Relaxed crystal structures

Zr3GeO8 (I-42m), relaxed in r2SCAN:
{"group": "I-42m", "cell": {"a": 5.017, "c": 10.495}, "sites": [["Zr", "2a", 0, 0, 0], ["Zr", "4d", 0, 0.5, 0.25], ["Ge", "2b", 0, 0, 0.5], ["O", "8i", 0.1963, 0.1963, 0.1598], ["O", "8i", 0.2137, 0.2137, 0.4111]]}

CaZrSi2O7 (C2), relaxed in r2SCAN:
{"group": "C2", "cell": {"a": 6.854, "b": 8.677, "c": 4.69, "beta": 101.55}, "sites": [["Ca", "2a", 0, 0, 0], ["Zr", "2a", 0, 0.6087, 0], ["Si", "4c", 0.213, 0.2859, 0.4184], ["O", "2b", 0, 0.2335, 0.5], ["O", "4c", 0.1245, 0.7931, 0.2804], ["O", "4c", 0.1906, 0.4471, 0.237], ["O", "4c", 0.2355, 0.6467, 0.7881]]}

K4Zr5O12 (P-3m1), relaxed in r2SCAN:
{"group": "P-3m1", "cell": {"a": 5.828, "c": 10.462}, "sites": [["K", "2c", 0, 0, 0.3212], ["K", "2d", "1/3", "2/3", 0.1124], ["Zr", "1a", 0, 0, 0], ["Zr", "2d", "1/3", "2/3", 0.4759], ["Zr", "2d", "1/3", "2/3", 0.7835], ["O", "6i", 0.165, 0.835, 0.8785], ["O", "6i", 0.4905, 0.5095, 0.6226]]}

K2ZrGe2O7 (C2/c), relaxed in r2SCAN:
{"group": "C2/c", "cell": {"a": 10.001, "b": 5.563, "c": 12.963, "beta": 105.08}, "sites": [["K", "8f", 0.1493, 0.2079, 0.6792], ["Zr", "4c", 0.25, 0.25, 0], ["Ge", "8f", 0.037, 0.2822, 0.3782], ["O", "4e", 0, 0.139, 0.25], ["O", "8f", 0.1237, 0.4481, 0.8707], ["O", "8f", 0.1257, 0.3435, 0.1011], ["O", "8f", 0.1321, 0.0595, 0.4589]]}

ZrSiO4 (I41/amd), relaxed in r2SCAN:
{"group": "I4_1/amd", "origin": 2, "cell": {"a": 6.624, "c": 5.987}, "sites": [["Zr", "4a", 0, 0.75, 0.125], ["Si", "4b", 0, 0.25, 0.375], ["O", "16h", 0, 0.066, 0.1958]]}

CaZrO3 (Pnma), relaxed in r2SCAN:
{"group": "Pnma", "cell": {"a": 5.769, "b": 8.011, "c": 5.577}, "sites": [["Ca", "4c", 0.0516, 0.25, 0.4864], ["Zr", "4a", 0, 0, 0], ["O", "4c", 0.4582, 0.25, 0.6081], ["O", "8d", 0.2, 0.5574, 0.6973]]}

CaZrGeO5 (P-1), relaxed in r2SCAN:
{"group": "P-1", "cell": {"a": 5.576, "b": 5.797, "c": 7.469, "alpha": 104.49, "beta": 101.68, "gamma": 107.33}, "sites": [["Ca", "2i", 0.3463, 0.6815, 0.2051], ["Zr", "1a", 0, 0, 0], ["Zr", "1b", 0, 0, 0.5], ["Ge", "2i", 0.3148, 0.6746, 0.7504], ["O", "2i", 0.072, 0.6622, 0.8723], ["O", "2i", 0.1028, 0.9303, 0.2506], ["O", "2i", 0.284, 0.3741, 0.6043], ["O", "2i", 0.3112, 0.8907, 0.6241], ["O", "2i", 0.3977, 0.2453, 0.0558]]}

Na2ZrGe2O7 (P-1), relaxed in r2SCAN:
{"group": "P-1", "cell": {"a": 5.642, "b": 6.645, "c": 9.158, "alpha": 70.12, "beta": 89.09, "gamma": 87.3}, "sites": [["Na", "2i", 0.2241, 0.4097, 0.1197], ["Na", "2i", 0.2724, 0.1572, 0.5049], ["Zr", "2i", 0.2673, 0.802, 0.2772], ["Ge", "2i", 0.1981, 0.5524, 0.6645], ["Ge", "2i", 0.2752, 0.8534, 0.8559], ["O", "2i", 0.0474, 0.0202, 0.7503], ["O", "2i", 0.1029, 0.5031, 0.3421], ["O", "2i", 0.2145, 0.5911, 0.8503], ["O", "2i", 0.2557, 0.7912, 0.5145], ["O", "2i", 0.2751, 0.7975, 0.0548], ["O", "2i", 0.4027, 0.3483, 0.6704], ["O", "2i", 0.4444, 0.0921, 0.2288]]}

Ba2ZrO4 (I4/mmm), relaxed in r2SCAN:
{"group": "I4/mmm", "cell": {"a": 4.197, "c": 13.472}, "sites": [["Ba", "4e", 0, 0, 0.3526], ["Zr", "2a", 0, 0, 0], ["O", "4c", 0, 0.5, 0], ["O", "4e", 0, 0, 0.1572]]}

K2ZrO3 (Pnma), relaxed in r2SCAN:
{"group": "Pnma", "cell": {"a": 5.883, "b": 10.45, "c": 6.945}, "sites": [["K", "8d", 0.2336, 0.0855, 0.1135], ["Zr", "4c", 0.2781, 0.25, 0.6584], ["O", "4c", 0.3431, 0.25, 0.3896], ["O", "8d", 0.0155, 0.1213, 0.7292]]}
